Relaxed crystal structures

Mg2Nb3W5 (R-3m), relaxed in r2SCAN:
{"group": "R-3m", "cell": {"a": 4.537, "c": 28.538}, "sites": [["Mg", "6c", 0, 0, 0.4026], ["Nb", "3a", 0, 0, 0], ["Nb", "6c", 0, 0, 0.2996], ["W", "3b", 0, 0, 0.5], ["W", "6c", 0, 0, 0.1072], ["W", "6c", 0, 0, 0.1999]]}

Mg2Nb3W5 (P4/nmm), relaxed in r2SCAN:
{"group": "P4/nmm", "origin": 2, "cell": {"a": 3.21, "c": 137.91}, "sites": [["Mg", "2c", 0.25, 0.25, 0.008], ["Mg", "2c", 0.25, 0.25, 0.9759], ["Mg", "2c", 0.25, 0.25, 0.0402], ["Mg", "2c", 0.25, 0.25, 0.9436], ["Mg", "2c", 0.25, 0.25, 0.0723], ["Mg", "2c", 0.25, 0.25, 0.9118], ["Mg", "2c", 0.25, 0.25, 0.1038], ["Mg", "2c", 0.25, 0.25, 0.8812], ["Nb", "2c", 0.25, 0.25, 0.1328], ["W", "2c", 0.25, 0.25, 0.8561], ["Nb", "2c", 0.25, 0.25, 0.1556], ["W", "2c", 0.25, 0.25, 0.8322], ["W", "2c", 0.25, 0.25, 0.1788], ["Nb", "2c", 0.25, 0.25, 0.8092], ["W", "2c", 0.25, 0.25, 0.2027], ["W", "2c", 0.25, 0.25, 0.7862], ["Nb", "2c", 0.25, 0.25, 0.2258], ["W", "2c", 0.25, 0.25, 0.7625], ["Nb", "2c", 0.25, 0.25, 0.2492], ["W", "2c", 0.25, 0.25, 0.7388], ["W", "2c", 0.25, 0.25, 0.2723], ["Nb", "2c", 0.25, 0.25, 0.7158], ["W", "2c", 0.25, 0.25, 0.2961], ["W", "2c", 0.25, 0.25, 0.6927], ["Nb", "2c", 0.25, 0.25, 0.3192], ["W", "2c", 0.25, 0.25, 0.6689], ["W", "2c", 0.25, 0.25, 0.3422], ["Nb", "2c", 0.25, 0.25, 0.6458], ["W", "2c", 0.25, 0.25, 0.3659], ["Nb", "2c", 0.25, 0.25, 0.6224], ["W", "2c", 0.25, 0.25, 0.3896], ["W", "2c", 0.25, 0.25, 0.5993], ["Nb", "2c", 0.25, 0.25, 0.4126], ["W", "2c", 0.25, 0.25, 0.5755], ["W", "2c", 0.25, 0.25, 0.4356], ["Nb", "2c", 0.25, 0.25, 0.5525], ["W", "2c", 0.25, 0.25, 0.4595], ["W", "2c", 0.25, 0.25, 0.5294], ["Nb", "2c", 0.25, 0.25, 0.4825], ["W", "2c", 0.25, 0.25, 0.5056]]}

Nb3W5 (P4/mmm), no spin, relaxed in r2SCAN:
{"group": "P4/mmm", "cell": {"a": 3.206, "c": 12.9}, "sites": [["W", "1a", 0, 0, 0], ["Nb", "2h", 0.5, 0.5, 0.125], ["W", "2g", 0, 0, 0.2538], ["W", "2h", 0.5, 0.5, 0.3725], ["Nb", "1b", 0, 0, 0.5]]}

Mg2Nb3W5 (Cmme), relaxed in r2SCAN:
{"group": "Cmme", "cell": {"a": 3.219, "b": 4.603, "c": 186.609}, "sites": [["Mg", "4g", 0, 0.25, 0.0071], ["Mg", "4g", 0, 0.25, 0.0354], ["Mg", "4g", 0, 0.25, 0.0638], ["Mg", "4g", 0, 0.25, 0.0921], ["Mg", "4g", 0, 0.25, 0.8939], ["Mg", "4g", 0, 0.25, 0.922], ["Mg", "4g", 0, 0.25, 0.9504], ["Mg", "4g", 0, 0.25, 0.9788], ["Nb", "4g", 0, 0.25, 0.1197], ["Nb", "4g", 0, 0.25, 0.144], ["Nb", "4g", 0, 0.25, 0.2163], ["Nb", "4g", 0, 0.25, 0.2407], ["Nb", "4g", 0, 0.25, 0.3129], ["Nb", "4g", 0, 0.25, 0.4096], ["Nb", "4g", 0, 0.25, 0.4819], ["Nb", "4g", 0, 0.25, 0.5542], ["Nb", "4g", 0, 0.25, 0.6265], ["Nb", "4g", 0, 0.25, 0.6509], ["Nb", "4g", 0, 0.25, 0.7232], ["Nb", "4g", 0, 0.25, 0.8199], ["W", "4g", 0, 0.25, 0.1679], ["W", "4g", 0, 0.25, 0.1924], ["W", "4g", 0, 0.25, 0.2645], ["W", "4g", 0, 0.25, 0.2891], ["W", "4g", 0, 0.25, 0.3368], ["W", "4g", 0, 0.25, 0.3613], ["W", "4g", 0, 0.25, 0.3857], ["W", "4g", 0, 0.25, 0.4335], ["W", "4g", 0, 0.25, 0.458], ["W", "4g", 0, 0.25, 0.5058], ["W", "4g", 0, 0.25, 0.5303], ["W", "4g", 0, 0.25, 0.5781], ["W", "4g", 0, 0.25, 0.6026], ["W", "4g", 0, 0.25, 0.6748], ["W", "4g", 0, 0.25, 0.6993], ["W", "4g", 0, 0.25, 0.7471], ["W", "4g", 0, 0.25, 0.7715], ["W", "4g", 0, 0.25, 0.796], ["W", "4g", 0, 0.25, 0.8437], ["W", "4g", 0, 0.25, 0.8683]]}

Mg2Nb3W5 (R-3m), relaxed in r2SCAN:
{"group": "R-3m", "cell": {"a": 4.577, "c": 228.112}, "sites": [["Mg", "6c", 0, 0, 0.669], ["Mg", "6c", 0, 0, 0.007], ["Mg", "6c", 0, 0, 0.3451], ["Mg", "6c", 0, 0, 0.6832], ["Mg", "6c", 0, 0, 0.0211], ["Mg", "6c", 0, 0, 0.3594], ["Mg", "6c", 0, 0, 0.6974], ["Mg", "6c", 0, 0, 0.0351], ["Nb", "6c", 0, 0, 0.3736], ["Nb", "6c", 0, 0, 0.7105], ["Nb", "6c", 0, 0, 0.048], ["W", "6c", 0, 0, 0.3856], ["W", "6c", 0, 0, 0.7229], ["Nb", "6c", 0, 0, 0.0604], ["Nb", "6c", 0, 0, 0.3977], ["W", "6c", 0, 0, 0.7352], ["W", "6c", 0, 0, 0.0725], ["Nb", "6c", 0, 0, 0.4099], ["W", "6c", 0, 0, 0.7472], ["W", "6c", 0, 0, 0.0845], ["W", "6c", 0, 0, 0.4218], ["Nb", "6c", 0, 0, 0.7591], ["W", "6c", 0, 0, 0.0965], ["W", "6c", 0, 0, 0.4338], ["W", "6c", 0, 0, 0.7712], ["Nb", "6c", 0, 0, 0.1085], ["W", "6c", 0, 0, 0.4458], ["W", "6c", 0, 0, 0.7831], ["W", "6c", 0, 0, 0.1205], ["Nb", "6c", 0, 0, 0.4578], ["W", "6c", 0, 0, 0.7951], ["W", "6c", 0, 0, 0.1325], ["W", "6c", 0, 0, 0.4698], ["Nb", "6c", 0, 0, 0.8071], ["W", "6c", 0, 0, 0.1445], ["W", "6c", 0, 0, 0.4817], ["W", "6c", 0, 0, 0.8191], ["Nb", "6c", 0, 0, 0.1565], ["Nb", "6c", 0, 0, 0.4939], ["W", "6c", 0, 0, 0.8313]]}

Mg2Nb3W5 (Cmcm), relaxed in r2SCAN:
{"group": "Cmcm", "cell": {"a": 3.203, "b": 197.06, "c": 4.532}, "sites": [["Mg", "4c", 0, 0.1911, 0.25], ["Mg", "4c", 0, 0.3032, 0.25], ["Mg", "4c", 0, 0.206, 0.25], ["Mg", "4c", 0, 0.2862, 0.25], ["Mg", "4c", 0, 0.2219, 0.25], ["Mg", "4c", 0, 0.2701, 0.25], ["Mg", "4c", 0, 0.238, 0.25], ["Mg", "4c", 0, 0.254, 0.25], ["Nb", "4c", 0, 0.0058, 0.25], ["Nb", "4c", 0, 0.4711, 0.25], ["Nb", "4c", 0, 0.5404, 0.25], ["Nb", "4c", 0, 0.9365, 0.25], ["Nb", "4c", 0, 0.075, 0.25], ["Nb", "4c", 0, 0.4019, 0.25], ["Nb", "4c", 0, 0.6097, 0.25], ["Nb", "4c", 0, 0.8672, 0.25], ["Nb", "4c", 0, 0.1443, 0.25], ["Nb", "4c", 0, 0.3326, 0.25], ["Nb", "4c", 0, 0.82, 0.25], ["Nb", "4c", 0, 0.6786, 0.25], ["W", "4c", 0, 0.494, 0.25], ["W", "4c", 0, 0.9829, 0.25], ["W", "4c", 0, 0.5175, 0.25], ["W", "4c", 0, 0.0286, 0.25], ["W", "4c", 0, 0.9594, 0.25], ["W", "4c", 0, 0.0521, 0.25], ["W", "4c", 0, 0.4482, 0.25], ["W", "4c", 0, 0.5633, 0.25], ["W", "4c", 0, 0.4247, 0.25], ["W", "4c", 0, 0.9136, 0.25], ["W", "4c", 0, 0.5868, 0.25], ["W", "4c", 0, 0.0979, 0.25], ["W", "4c", 0, 0.8901, 0.25], ["W", "4c", 0, 0.1214, 0.25], ["W", "4c", 0, 0.3789, 0.25], ["W", "4c", 0, 0.6326, 0.25], ["W", "4c", 0, 0.3555, 0.25], ["W", "4c", 0, 0.8443, 0.25], ["W", "4c", 0, 0.656, 0.25], ["W", "4c", 0, 0.1672, 0.25]]}

Mg2Nb3W5 (Cmcm), relaxed in r2SCAN:
{"group": "Cmcm", "cell": {"a": 3.206, "b": 195.017, "c": 4.548}, "sites": [["Mg", "4c", 0, 0.1951, 0.25], ["Mg", "4c", 0, 0.307, 0.25], ["Mg", "4c", 0, 0.7938, 0.25], ["Mg", "4c", 0, 0.7132, 0.25], ["Mg", "4c", 0, 0.7783, 0.25], ["Mg", "4c", 0, 0.7297, 0.25], ["Mg", "4c", 0, 0.7621, 0.25], ["Mg", "4c", 0, 0.7459, 0.25], ["Nb", "4c", 0, 0.0058, 0.25], ["Nb", "4c", 0, 0.4709, 0.25], ["Nb", "4c", 0, 0.5407, 0.25], ["Nb", "4c", 0, 0.936, 0.25], ["Nb", "4c", 0, 0.0757, 0.25], ["Nb", "4c", 0, 0.4011, 0.25], ["Nb", "4c", 0, 0.6106, 0.25], ["Nb", "4c", 0, 0.8662, 0.25], ["Nb", "4c", 0, 0.1455, 0.25], ["Nb", "4c", 0, 0.3313, 0.25], ["Nb", "4c", 0, 0.8194, 0.25], ["Nb", "4c", 0, 0.6807, 0.25], ["W", "4c", 0, 0.494, 0.25], ["W", "4c", 0, 0.9827, 0.25], ["W", "4c", 0, 0.5176, 0.25], ["W", "4c", 0, 0.0289, 0.25], ["W", "4c", 0, 0.959, 0.25], ["W", "4c", 0, 0.0525, 0.25], ["W", "4c", 0, 0.4478, 0.25], ["W", "4c", 0, 0.5638, 0.25], ["W", "4c", 0, 0.4241, 0.25], ["W", "4c", 0, 0.9129, 0.25], ["W", "4c", 0, 0.5875, 0.25], ["W", "4c", 0, 0.0987, 0.25], ["W", "4c", 0, 0.8892, 0.25], ["W", "4c", 0, 0.1224, 0.25], ["W", "4c", 0, 0.378, 0.25], ["W", "4c", 0, 0.6336, 0.25], ["W", "4c", 0, 0.3543, 0.25], ["W", "4c", 0, 0.843, 0.25], ["W", "4c", 0, 0.6573, 0.25], ["W", "4c", 0, 0.1686, 0.25]]}

Mg2Nb3W5 (P21/m), relaxed in r2SCAN:
{"group": "P2_1/m", "cell": {"a": 2.816, "b": 4.537, "c": 54.223, "beta": 89.71}, "sites": [["Mg", "2e", -0.0028, 0.25, 0.3982], ["Mg", "2e", 0.6427, 0.25, 0.5734], ["Mg", "2e", 0.7377, 0.25, 0.5147], ["Mg", "2e", 0.7937, 0.25, 0.4562], ["Nb", "2e", -0.0078, 0.25, 0.1078], ["Nb", "2e", -0.0184, 0.25, 0.2513], ["Nb", "2e", 0.3716, 0.25, 0.6286], ["Nb", "2e", 1.0216, 0.25, 0.6766], ["Nb", "2e", 1.0129, 0.25, 0.8204], ["Nb", "2e", 1.0023, 0.25, 0.9641], ["W", "2e", 0.3537, 0.25, 0.7725], ["W", "2e", 0.3428, 0.25, 0.9162], ["W", "2e", 0.3332, 0.25, 0.0599], ["W", "2e", 0.3219, 0.25, 0.2035], ["W", "2e", 0.3091, 0.25, 0.3473], ["W", "2e", 0.6623, 0.25, 0.012], ["W", "2e", 0.6728, 0.25, 0.8683], ["W", "2e", 0.6512, 0.25, 0.1557], ["W", "2e", 0.6427, 0.25, 0.2992], ["W", "2e", 0.6825, 0.25, 0.7246]]}
